Relaxed crystal structures

Cr2SiB2 (Cmmm), relaxed in r2SCAN:
{"group": "Cmmm", "cell": {"a": 2.899, "b": 10.393, "c": 2.903}, "sites": [["Cr", "4i", 0, 0.1389, 0], ["Si", "2c", 0.5, 0, 0.5], ["B", "4j", 0, 0.2957, 0.5]]}

MoCr2Si6 (C222), relaxed in r2SCAN:
{"group": "C222", "cell": {"a": 4.468, "b": 7.693, "c": 6.399}, "sites": [["Mo", "2a", 0, 0, 0], ["Cr", "4k", 0.25, 0.25, 0.6649], ["Si", "4g", 0, 0.3335, 0], ["Si", "8l", 0.2442, 0.5846, 0.6608]]}

TaCrSi (Pnma), relaxed in r2SCAN:
{"group": "Pnma", "cell": {"a": 6.246, "b": 3.675, "c": 7.53}, "sites": [["Ta", "4c", 0.0343, 0.25, 0.6731], ["Cr", "4c", 0.1382, 0.25, 0.0549], ["Si", "4c", 0.7597, 0.25, 0.1361]]}

TaCrSi (Pnma), no spin, relaxed in r2SCAN:
{"group": "Pnma", "cell": {"a": 6.506, "b": 3.322, "c": 7.665}, "sites": [["Ta", "4c", 0.0411, 0.25, 0.6664], ["Cr", "4c", 0.1323, 0.25, 0.0632], ["Si", "4c", 0.7604, 0.25, 0.1347]]}

WCr2Si6 (I4/mmm), relaxed in r2SCAN:
{"group": "I4/mmm", "cell": {"a": 3.117, "c": 22.73}, "sites": [["W", "2a", 0, 0, 0], ["Cr", "4e", 0, 0, 0.3316], ["Si", "4e", 0, 0, 0.1158], ["Si", "4e", 0, 0, 0.2221], ["Si", "4e", 0, 0, 0.4416]]}

Cr2SiB2 (Pmmn), relaxed in r2SCAN:
{"group": "Pmmn", "origin": 1, "cell": {"a": 2.965, "b": 2.988, "c": 10.181}, "sites": [["Si", "2a", 0, 0, 0.0625], ["Cr", "2a", 0, 0, 0.8151], ["B", "2a", 0, 0, 0.2671], ["B", "2b", 0, 0.5, 0.64], ["Cr", "2b", 0, 0.5, 0.4174]]}

Cr2SiB2 (Pmmn), no spin, relaxed in r2SCAN:
{"group": "Pmmn", "origin": 1, "cell": {"a": 2.957, "b": 2.956, "c": 10.194}, "sites": [["Si", "2a", 0, 0, 0.063], ["Cr", "2a", 0, 0, 0.8148], ["B", "2a", 0, 0, 0.2678], ["B", "2b", 0, 0.5, 0.639], ["Cr", "2b", 0, 0.5, 0.418]]}

VCr2Si6 (I4/mmm), relaxed in r2SCAN:
{"group": "I4/mmm", "cell": {"a": 3.072, "c": 22.716}, "sites": [["V", "2a", 0, 0, 0], ["Cr", "4e", 0, 0, 0.3319], ["Si", "4e", 0, 0, 0.1138], ["Si", "4e", 0, 0, 0.2214], ["Si", "4e", 0, 0, 0.4441]]}

Cr2ReSi6 (I4/mmm), relaxed in r2SCAN:
{"group": "I4/mmm", "cell": {"a": 3.103, "c": 22.623}, "sites": [["Re", "2a", 0, 0, 0], ["Cr", "4e", 0, 0, 0.3328], ["Si", "4e", 0, 0, 0.1163], ["Si", "4e", 0, 0, 0.2224], ["Si", "4e", 0, 0, 0.4409]]}

Cr5ReSi2 (P-4m2), relaxed in r2SCAN:
{"group": "P-4m2", "cell": {"a": 4.55, "c": 4.676}, "sites": [["Re", "1a", 0, 0, 0], ["Cr", "1d", 0, 0, 0.5], ["Cr", "4k", 0.2526, 0.5, 0.25], ["Si", "2g", 0, 0.5, 0.7412]]}
